Relaxed surfaces of WMn2B4 (Immm)

Miller indices refer to the conventional cell with roughly a = 3.0 Å, b = 3.1 Å, c = 12.8 Å. A slab's termination, or an adsorbate's site, needn't be the most stable one. Unless it was free, the lattice is the bulk crystal's, which may come from another functional.

A (110) slab (40 B, 20 Mn and 10 W atoms, net moment 47.6 μB), relaxed in r2SCAN:
70
Lattice="4.3096 0 0 0 12.8682 0 0 0 25.5103" pbc="T T F"
B 2.161 0.847 7.37
B 2.161 12.021 7.37
W 4.307 0 7.582
B 1.098 1.869 8.28
B 1.098 10.999 8.28
Mn 1.058 4.009 8.447
Mn 1.058 8.859 8.447
Mn 3.23 2.395 8.505
B 3.29 4.521 8.492
B 3.29 8.347 8.492
Mn 3.23 10.473 8.505
B 2.182 5.561 9.294
B 2.182 7.307 9.294
B 0.068 0.928 9.545
W 0.02 6.434 9.509
B 0.068 11.94 9.545
W 2.216 0 9.604
B 3.316 1.863 10.634
Mn 1.155 2.401 10.644
Mn 3.301 4.012 10.606
B 1.182 4.587 10.566
B 1.182 8.281 10.566
Mn 3.301 8.857 10.606
Mn 1.155 10.467 10.644
B 3.316 11.005 10.634
B 0.103 5.53 11.615
W 2.254 6.434 11.612
B 0.103 7.338 11.615
W 0.124 0 11.727
B 2.271 0.907 11.736
B 2.271 11.961 11.736
Mn 1.215 4.033 12.732
B 3.378 4.563 12.724
B 3.378 8.306 12.724
Mn 1.215 8.835 12.732
B 1.211 1.871 12.786
Mn 3.374 2.401 12.778
Mn 3.374 10.468 12.778
B 1.211 10.997 12.786
B 2.317 5.527 13.774
W 0.155 6.434 13.783
B 2.317 7.342 13.774
W 2.335 0 13.898
B 0.176 0.904 13.895
B 0.176 11.964 13.895
B 3.407 1.847 14.944
Mn 1.288 2.422 14.904
Mn 3.434 4.033 14.866
B 1.273 4.571 14.876
B 1.273 8.297 14.876
Mn 3.434 8.835 14.866
Mn 1.288 10.446 14.904
B 3.407 11.021 14.944
W 2.373 6.434 15.907
W 0.259 0 16.001
B 0.211 5.506 15.965
B 0.211 7.362 15.965
B 2.407 0.873 16.216
B 2.407 11.995 16.216
B 1.299 1.913 17.018
Mn 1.359 4.039 17.005
Mn 1.359 8.829 17.005
B 1.299 10.955 17.018
Mn 3.531 2.425 17.064
Mn 3.531 10.443 17.064
B 3.491 4.565 17.231
B 3.491 8.303 17.231
W 0.282 6.434 17.928
B 2.428 5.587 18.141
B 2.428 7.282 18.141

A (110) slab (40 B, 20 Mn and 10 W atoms, net moment 48.4 μB), relaxed in r2SCAN:
70
Lattice="4.3096 0 0 0 12.8682 0 0 0 25.5103" pbc="T T F"
Mn 1.027 2.421 7.438
Mn 3.182 4.013 7.438
B 3.251 1.87 7.457
B 1.097 4.564 7.457
B 2.147 0.749 8.107
B 4.301 5.685 8.107
B 0.001 7.343 8.423
B 2.156 11.96 8.423
W 4.306 0.067 8.543
W 2.151 6.367 8.543
B 3.237 8.316 9.339
B 1.082 10.986 9.339
B 1.136 1.856 9.543
B 3.29 4.578 9.543
Mn 1.077 8.83 9.532
Mn 3.231 10.473 9.532
Mn 3.249 2.425 9.595
Mn 1.094 4.009 9.595
W 2.206 0.006 10.615
B 0.053 0.901 10.591
B 2.208 5.533 10.591
W 0.051 6.428 10.615
B 2.222 7.358 10.572
B 0.067 11.944 10.572
B 3.319 1.869 11.701
Mn 1.149 2.4 11.707
Mn 3.304 4.034 11.707
B 1.164 4.566 11.701
B 1.167 8.295 11.662
Mn 3.319 8.837 11.663
Mn 1.164 10.466 11.663
B 3.321 11.007 11.662
B 0.113 7.342 12.743
B 2.268 11.96 12.743
W 0.112 0 12.755
B 2.265 0.908 12.767
B 0.11 5.526 12.767
W 2.266 6.434 12.755
B 1.211 1.861 13.848
Mn 3.369 2.403 13.847
Mn 1.214 4.032 13.847
B 3.366 4.573 13.848
B 3.369 8.303 13.81
Mn 1.229 8.834 13.803
Mn 3.384 10.468 13.803
B 1.214 11 13.81
B 0.157 0.924 14.938
B 2.311 5.51 14.938
W 0.172 6.44 14.895
B 2.325 7.335 14.92
B 0.171 11.967 14.92
W 2.327 12.862 14.895
Mn 3.439 8.859 15.915
Mn 1.284 10.443 15.915
Mn 1.302 2.396 15.978
Mn 3.456 4.038 15.978
B 1.242 8.29 15.967
B 3.397 11.012 15.967
B 3.451 1.882 16.171
B 1.296 4.552 16.171
W 2.382 6.502 16.967
W 0.227 12.801 16.967
B 2.377 0.908 17.087
B 0.223 5.526 17.087
B 0.231 7.183 17.404
B 2.386 12.119 17.404
B 3.436 8.304 18.054
Mn 1.351 8.855 18.072
Mn 3.506 10.447 18.072
B 1.282 10.998 18.054
